Relaxed structures: CoSb on amorphous HfO2

The learned potential PET-MAD made the oxide and the electrode by melting and quenching. DFT then relaxed the atoms toward forces of 0.1 eV/Å.

A periodic stack of oxide and electrode (Co30Hf42O84Sb30), relaxed in r2SCAN:
186
Lattice="10.5 0 0 0 10.5 0 0 0 26.7899" pbc="T T T"
O 7.395 1.948 0.132
O 6.726 5.89 0.147
O 10.117 1.173 0.254
O 4.171 4.754 0.262
Hf 3.257 2.908 0.352
O 2.005 6.948 0.454
O 8.923 4.398 0.623
Hf 5.84 0.807 0.715
Hf 6.929 3.839 0.756
Hf 6.257 7.942 0.903
O 1.853 9.515 0.953
O 4.701 9.603 0.99
O 7.384 9.845 1.128
O 4.413 7.176 1.256
O 5.21 2.709 1.516
O 10.291 6.358 1.474
O 9.968 9.211 1.468
Hf 0.298 4.419 1.621
O 2.594 1.558 1.721
Hf 0.611 0.507 1.852
O 7.898 7.172 1.958
O 2.376 4.178 2.136
Hf 0.963 7.894 2.105
O 6.046 5.026 2.35
Hf 4.075 5.483 2.304
O 0.288 2.59 2.505
O 7.681 3.214 2.723
O 5.889 0.73 2.793
Hf 8.341 9.19 2.885
O 9.263 0.593 2.975
O 6.109 8.571 3.107
O 2.771 8.654 3.159
Hf 4.539 9.781 3.269
Hf 7.687 5.439 3.543
Hf 2.459 2.49 3.589
Hf 5.906 2.643 3.647
O 1.546 6.443 3.61
O 9.621 4.633 3.754
O 9.967 8.274 3.801
O 1.393 0.654 3.921
Hf 9.213 2.337 3.939
O 4.13 3.78 3.881
O 4.383 6.424 4.064
O 4.099 1.276 4.473
O 6.493 4.472 4.832
O 7.779 6.964 4.794
O 7.827 9.631 4.795
O 7.371 1.856 4.898
O 1.314 3.338 4.947
Hf 2.862 7.656 4.932
Hf 0.834 5.253 5.085
O 4.431 9.033 5.205
Hf 6.282 8.05 5.644
O 9.748 1.536 5.708
Hf 4.623 4.99 5.666
O 1.322 8.678 5.71
Hf 0.911 0.178 5.843
Hf 9.439 8.04 5.79
O 2.634 5.788 5.912
Hf 7.986 0.389 6.314
O 10.157 6.266 6.25
Hf 4.307 1.292 6.522
O 4.484 3.211 6.599
O 5.387 6.577 6.569
O 9.786 9.81 6.748
O 6.046 0.426 6.863
O 2.44 0.747 6.898
O 7.643 8.511 6.957
Sb 6.544 3.658 9.463
Sb 4.306 8.885 9.456
Sb 8.27 0.612 9.752
Sb 9.474 3.468 9.831
Sb 4.451 5.905 9.909
Sb 10.07 6.494 9.87
Sb 4.44 1.644 10.15
Sb 1.417 8.905 10.163
Sb 7.786 8.23 10.401
Sb 1.91 4.494 10.944
Sb 1.382 1.3 11.263
Co 6.686 1.749 11.274
Co 5.503 7.755 11.427
Co 3.454 10.213 11.491
Co 5.12 3.784 11.561
Co 7.759 3.975 11.662
Co 9.352 1.829 11.811
Co 9.97 4.856 11.891
Co 1.101 6.891 11.876
Co 3.709 5.512 12.303
Sb 5.84 10.159 12.444
Sb 6.613 5.94 12.747
Sb 3.304 7.831 12.804
Co 1.452 9.387 12.752
Sb 9.561 10.007 12.768
Co 7.643 8.354 12.905
Co 2.523 3.094 12.997
Sb 9.615 6.795 13.463
Sb 7.445 2.295 13.574
Co 1.674 5.416 13.645
Sb 0.122 3.348 13.701
Sb 3.132 0.686 13.823
Sb 4.601 3.943 14.078
Co 8.356 4.64 14.073
Co 5.542 7.995 14.095
Co 9.652 1.266 14.493
Co 1.14 7.595 14.604
Co 0.849 10.144 14.848
Co 3.504 6.344 14.878
Co 3.043 8.976 15.066
Co 5.214 10.386 15.143
Co 1.428 1.937 15.295
Co 5.874 5.784 15.266
Sb 7.499 9.193 15.265
Co 10.435 5.184 15.437
Co 2.349 4.147 15.547
Co 3.85 2.2 15.723
Co 6.478 3.303 15.677
Co 7.73 1.089 15.834
Co 9.062 3.077 16.071
Sb 8.035 5.339 16.5
Sb 4.851 7.983 16.518
Sb 10.161 8.827 16.565
Co 10.246 0.936 16.665
Sb 1.757 6.45 16.738
Sb 2.365 0.195 16.907
Sb 4.469 4.468 17.031
Sb 5.624 1.309 17.216
Sb 0.72 3.375 17.328
Sb 8.413 1.817 18.145
O 3.124 2.037 20.014
O 7.545 5.729 20.104
O 0.103 7.145 20.073
O 7.896 8.991 20.456
Hf 1.724 3.197 20.743
Hf 8.69 7.253 20.697
O 5.876 0.654 20.787
O 2.167 5.106 20.93
O 10.372 2.821 21.127
Hf 4.486 1.817 21.441
O 4.994 3.949 21.467
Hf 1.296 6.934 21.646
Hf 6.704 5.095 21.758
O 9.328 0.338 21.944
Hf 7.251 10.205 21.865
O 3.38 7.029 22.132
O 7.41 6.893 22.37
O 3.452 0.212 22.453
O 2.684 2.969 22.516
O 8.291 4.209 22.527
O 9.89 7.139 22.472
Hf 3.517 4.966 22.647
O 1.503 8.792 22.605
Hf 9.306 2.256 22.688
O 7.333 1.68 22.788
O 5.66 9.003 22.947
Hf 3.588 8.78 23.21
O 1.306 5.681 23.366
O 5.386 5.673 23.392
Hf 10.362 9.758 23.356
O 4.95 2.03 23.548
O 8.269 9.271 23.569
O 0.685 1.147 23.73
Hf 9.496 5.537 23.672
O 10.137 3.651 24.135
Hf 3.248 1.256 24.228
Hf 6.965 7.921 24.166
Hf 6.641 1.885 24.724
O 3.391 4.689 24.69
O 8.821 1.452 24.799
O 7.92 6.102 24.76
O 2.891 7.455 24.876
O 3.373 9.887 24.979
O 10.245 9.508 25.279
Hf 0.191 2.263 25.438
Hf 5.261 5.484 25.41
Hf 1.804 5.856 25.425
O 6.625 0.028 25.516
O 6.39 3.802 25.479
O 10.318 6.221 25.46
O 5.419 7.625 25.616
O 2.135 1.95 25.738
O 4.58 1.704 26.05
O 7.939 8.222 26.151
Hf 8.662 10.272 26.217
O 1.162 4.022 26.608
Hf 3.244 8.526 26.665
Hf 8.766 6.446 26.785

A periodic stack of oxide and electrode (Co30Hf42O84Sb30), relaxed in r2SCAN:
186
Lattice="10.5 0 0 0 10.5 0 0 0 26.3868" pbc="T T T"
O 5.385 3.596 0.001
Hf 1.135 0.49 0.286
O 0.588 9.059 0.318
Hf 4.728 5.59 0.525
O 9.327 0.544 0.58
O 2.952 7.43 0.567
Hf 7.855 3.7 0.733
O 9.22 7.329 0.714
O 7.308 9.146 0.663
O 6.93 5.446 0.792
Hf 3.838 2.691 1.113
O 5.423 1.103 1.189
Hf 0.931 7.274 1.203
O 1.906 3.359 1.641
O 5.313 7.237 1.619
Hf 7.353 7.33 1.606
O 9.758 3.405 1.74
O 2.567 10.131 1.674
Hf 4.158 8.938 1.849
O 4.271 4.534 2.145
O 0.73 0.988 2.27
O 7.469 2.522 2.318
Hf 9.262 1.353 2.507
O 0.518 5.825 2.565
O 0.261 8.365 2.949
O 4.175 2.199 3.09
O 7.807 0.172 3.19
Hf 6.029 1.307 3.171
Hf 0.775 3.892 3.342
O 7.296 8.072 3.388
O 2.922 8.182 3.362
O 4.995 9.925 3.4
O 7.677 5.549 3.515
Hf 1.409 9.954 3.456
Hf 4.066 4.003 4.145
O 9.631 2.55 4.218
O 2.407 5.121 4.187
Hf 10.245 6.852 4.316
O 10.125 0.056 4.434
O 2.003 2.724 4.51
O 6.171 3.158 4.512
O 4.896 5.89 4.727
Hf 8.196 4.029 4.753
O 10.068 4.893 4.797
Hf 6.762 6.728 4.947
Hf 3.025 6.954 4.897
Hf 7.976 9.528 4.911
O 2.647 0.035 4.977
O 6.31 0.628 5.186
O 8.779 7.698 5.326
O 1.178 7.31 5.476
Hf 4.621 9.75 5.484
O 6.324 8.581 5.713
Hf 9.697 1.383 6.01
Hf 2.61 1.74 6.092
O 4.129 3.203 6.083
O 7.564 5.335 6.206
O 3.791 8.156 6.224
O 8.016 2.603 6.321
Hf 5.937 2.216 6.35
O 8.605 10.412 6.579
O 4.395 0.789 6.794
O 0.874 1.65 6.996
Co 8.322 5.55 7.97
Sb 0.155 6.14 8.43
Sb 1.025 9.126 8.751
Sb 5.488 2.999 9.221
Co 6.596 5.212 9.243
Sb 8.495 8.294 9.245
Sb 8.779 3.699 9.657
Sb 1.902 3.876 9.723
Sb 4.373 10.219 10.091
Co 3.505 2.177 10.505
Co 4.304 4.86 10.48
Co 8.625 6.094 10.462
Co 0.308 7.435 10.57
Sb 2.757 6.725 10.67
Co 10.039 9.846 10.661
Sb 1.328 1.023 10.979
Sb 7.971 0.527 11.084
Co 2.138 9.101 11.125
Sb 6.23 6.462 11.235
Co 5.725 1.629 11.309
Co 6.761 3.945 11.273
Co 0.068 3.189 11.447
Co 8.009 8.429 11.784
Sb 10.294 5.504 12.241
Co 5.973 9.886 12.155
Co 3.613 0.458 12.339
Sb 4.389 3.554 12.566
Co 9.895 1.117 12.752
Co 1.61 7.164 12.817
Co 4.142 6.053 12.947
Sb 10.34 8.851 12.892
Sb 8.178 2.959 13.129
Co 6.008 7.801 13.154
Sb 3.678 8.625 13.207
Co 8.141 6.426 13.263
Co 1.581 0.089 13.513
Sb 1.4 2.651 13.602
Sb 5.319 1.167 13.973
Sb 7.585 9.373 14.166
Co 10.266 6.588 14.578
Sb 6.042 5.852 14.755
Sb 2.389 6.055 14.868
Co 9.858 10.333 14.943
Co 9.778 2.352 14.975
Co 8.519 4.755 14.986
Co 1.504 8.588 14.991
Co 7.476 1.312 15.214
Co 3.712 10.068 15.166
Co 8.085 7.094 15.665
Co 5.648 8.209 15.676
Sb 1.593 0.604 15.984
Sb 0.267 4.351 16.085
Sb 6.602 3.413 16.445
Co 7.89 9.518 16.544
Sb 10.132 8.264 16.668
Sb 3.366 8.146 16.808
Sb 5.633 0.144 16.86
Sb 9.106 1.12 17.146
Sb 8.475 5.332 17.553
Sb 6.703 7.722 17.828
O 3.669 4.977 19.483
O 1.14 6.846 19.574
O 1.554 10.402 19.587
O 4.218 1.656 19.816
Hf 1.836 5.031 19.95
O 9.18 8.386 20.076
O 1.387 3.025 20.328
Hf 0.802 8.683 20.323
O 7.821 1.082 20.501
O 4.818 7.49 20.54
Hf 2.48 1.293 20.619
Hf 5.193 5.516 20.643
O 6.262 3.616 20.721
Hf 5.902 1.516 20.97
O 9.631 4.586 21.136
Hf 8.262 9.756 21.249
O 6.109 9.941 21.208
O 7.114 5.855 21.428
Hf 9.099 6.664 21.405
O 2.324 9.015 21.72
Hf 4.415 8.991 21.701
O 1.995 5.018 21.916
O 0.276 7.461 22.025
O 10.172 9.945 21.968
O 3.99 0.649 22.124
Hf 7.79 3.918 22.109
Hf 0.589 3.477 22.322
O 7.797 8.069 22.371
O 4.595 5.618 22.49
O 1.681 1.759 22.595
O 6.698 2.197 22.781
O 9.329 2.699 23.083
O 8.872 5.714 23.231
Hf 6.485 6.728 23.423
O 5.039 8.327 23.449
Hf 0.841 8.929 23.383
O 3.909 3.223 23.783
O 6.724 4.611 23.769
Hf 3.004 5.223 23.826
Hf 3.177 1.257 23.943
O 2.253 7.137 24.01
O 1.21 4.165 24.138
Hf 5.786 2.969 24.428
O 2.55 9.808 24.422
O 9.999 7.945 24.525
O 5.111 1.005 24.63
O 7.91 10.376 24.727
O 10.496 10.462 24.693
Hf 9.185 1.562 24.754
O 4.706 6.312 24.969
Hf 3.645 8.137 25.04
Hf 9.217 6.166 25.123
O 7.45 7.166 25.1
O 0.328 2.177 25.741
O 7.417 2.194 25.718
O 9.202 4.21 25.712
Hf 9.119 9.168 25.931
Hf 6.282 0.134 26.02
O 2.817 1.6 26.041
O 2.995 4.61 26.014
O 0.581 5.963 26.126
Hf 0.972 3.999 26.279
O 4.751 9.327 26.277

A periodic stack of oxide and electrode (Co30Hf42O84Sb30), relaxed in r2SCAN:
186
Lattice="10.5 0 0 0 10.5 0 0 0 27.1293" pbc="T T T"
Hf 9.076 9.263 0.016
Hf 5.923 7.06 0.32
O 2.157 0.402 0.577
O 4.71 0.596 0.572
O 7.276 8.773 0.704
O 1.765 5.395 0.846
O 10.137 7.678 0.847
O 2.22 8.138 1.015
O 7.246 1.235 1.149
O 5.253 3.61 1.124
O 4.746 8.672 1.273
O 7.351 5.873 1.36
O 0.218 2.341 1.583
O 2.85 3.115 1.572
O 9.727 4.886 1.584
O 9.95 10.128 1.621
O 4.448 6.211 1.845
Hf 6.125 10.143 2.102
Hf 3.092 1.152 2.272
Hf 1.045 4.146 2.282
Hf 8.91 1.564 2.37
Hf 0.448 8.437 2.558
Hf 4.721 4.401 2.838
Hf 3.578 7.852 2.805
O 8.057 3.25 2.991
O 4.822 0.794 3.052
O 2.345 9.744 3.086
Hf 8.362 5.258 3.214
O 1.718 6.962 3.328
O 7.769 0.039 3.368
O 9.464 7.174 3.37
O 5.454 8.789 3.606
O 2.765 4.523 3.675
O 6.231 5.382 3.763
O 10.36 4.256 3.989
O 9.921 1.342 4.136
O 2.363 1.767 4.111
O 5.073 3.069 4.415
O 0.092 9.241 4.512
O 3.713 7.416 4.797
Hf 1.664 0.009 5.017
Hf 2.247 6.008 5.135
Hf 8.438 0.132 5.255
O 8.192 5.933 5.265
Hf 9.547 7.459 5.373
Hf 10.272 2.814 5.499
Hf 3.219 3.142 5.53
Hf 5.052 9.073 5.527
O 6.407 0.214 5.753
Hf 6.042 5.721 5.767
O 3.987 5.071 5.91
O 3.256 9.87 5.919
Hf 6.155 2.348 5.956
O 1.476 3.989 6.036
O 8.394 2.046 6.086
O 0.74 6.825 6.107
O 8.609 8.958 6.238
O 0.831 1.312 6.285
O 5.869 7.569 6.481
O 6.556 4.112 6.725
O 4.395 2.183 6.786
Sb 7.702 6.551 9.52
Sb 0.879 0.839 9.649
Sb 7.377 9.77 9.597
Sb 4.468 8.36 9.763
Sb 4.006 1.267 9.943
Sb 8.041 2.331 10.065
Sb 10.044 4.995 10.626
Sb 0.599 8.56 10.945
Co 2.789 9.747 10.992
Co 9.211 0.268 11.08
Sb 5.406 5.107 11.095
Co 10.453 2.527 11.239
Co 8.645 8.118 11.224
Co 5.339 10.21 11.363
Co 6.209 7.596 11.458
Co 4.77 2.588 11.836
Co 7.818 5.771 11.943
Co 1.063 0.475 12.237
Co 8.466 3.542 12.21
Co 7 1.636 12.307
Sb 2.167 2.904 12.351
Co 10.174 6.716 12.453
Co 3.437 0.736 12.714
Sb 7.386 9.659 12.695
Sb 4.31 8.399 12.84
Co 3.809 4.649 12.884
Co 0.061 4.332 13.031
Co 9.949 9.307 13.039
Co 6.367 3.816 13.074
Sb 9.47 1.511 13.338
Sb 1.949 6.23 13.318
Co 2.035 9.124 13.347
Co 5.923 6.263 13.62
Co 8.269 7.432 13.674
Co 5.139 1.949 13.962
Sb 8.125 5.081 14.545
Co 0.709 0.191 14.759
Co 2.891 2.546 14.866
Co 10.469 5.868 14.878
Sb 3.178 0.093 15.129
Sb 4.697 4.241 15.055
Co 8.22 9.403 15.074
Sb 0.131 8.301 15.154
Sb 6.883 0.902 15.306
Sb 0.581 3.391 15.293
Sb 6.232 7.89 15.581
Co 7.002 3.252 15.743
Co 9.303 1.577 15.821
Co 8.679 7.173 16.291
Co 4.766 1.423 16.522
Co 6.147 5.584 16.462
Sb 0.487 0.451 17.293
Sb 2.756 2.83 17.434
Sb 10.47 5.685 17.43
Sb 8.412 9.414 17.604
Sb 8.816 3.125 17.672
Sb 5.39 9.889 17.802
Sb 5.896 3.189 18.039
Sb 4.115 5.579 18.01
Sb 7.476 6.407 18.32
O 0.563 7.994 20.076
O 1.433 1.333 20.514
O 5.23 0.96 20.716
O 3.294 9.842 20.68
Hf 1.249 9.648 20.814
O 4.112 3.428 20.923
O 9.107 5.803 21.01
O 7.204 8.805 21.051
Hf 3.31 1.495 21.182
O 10.239 3.334 21.209
O 7.782 2.309 21.332
O 6.527 4.706 21.265
O 5.246 7.185 21.254
Hf 7.32 6.769 21.426
Hf 5.218 9.413 21.373
O 9.988 10.436 21.438
Hf 4.161 5.42 21.494
O 2.258 5.871 21.477
Hf 0.459 6.716 21.632
Hf 5.929 2.656 21.854
Hf 8.56 4.031 21.955
Hf 0.207 1.8 22.264
O 9.106 7.868 22.523
O 1.359 8.462 22.527
Hf 8.373 9.786 22.522
O 2.1 0.598 22.735
O 6.439 0.005 22.752
O 4.277 1.923 22.994
O 4.325 9.081 23.189
O 4.649 5.079 23.37
O 7.443 5.941 23.368
O 1.553 3.018 23.46
O 10.495 5.929 23.524
O 9.174 0.904 23.564
O 6.844 3.224 23.667
O 9.438 3.443 23.701
Hf 2.424 9.452 23.924
O 7.668 8.867 24.395
Hf 2.983 1.946 24.541
Hf 8.924 7.085 24.458
Hf 5.823 9.822 24.605
Hf 6.099 4.893 24.675
Hf 0.588 4.325 24.756
Hf 8.404 2.11 24.969
O 1.429 0.594 25.12
O 3.881 0.111 25.164
O 6.66 0.992 25.454
O 2.122 5.517 25.526
O 10.087 8.325 25.581
O 2.328 8.363 25.603
O 4.429 3.011 25.697
O 7.417 6.336 25.906
O 9.97 5.775 25.951
O 5.207 8.46 25.988
O 1.909 3.02 26.075
O 9.862 3.165 26.121
O 7.254 3.586 26.222
O 9.335 0.669 26.345
O 4.926 5.61 26.317
Hf 1.141 7.037 26.674
Hf 0.653 1.487 26.797
Hf 3.298 4.412 26.91
Hf 5.857 2.127 27.033
Hf 3.499 9.457 26.955
Hf 8.552 4.948 27.111
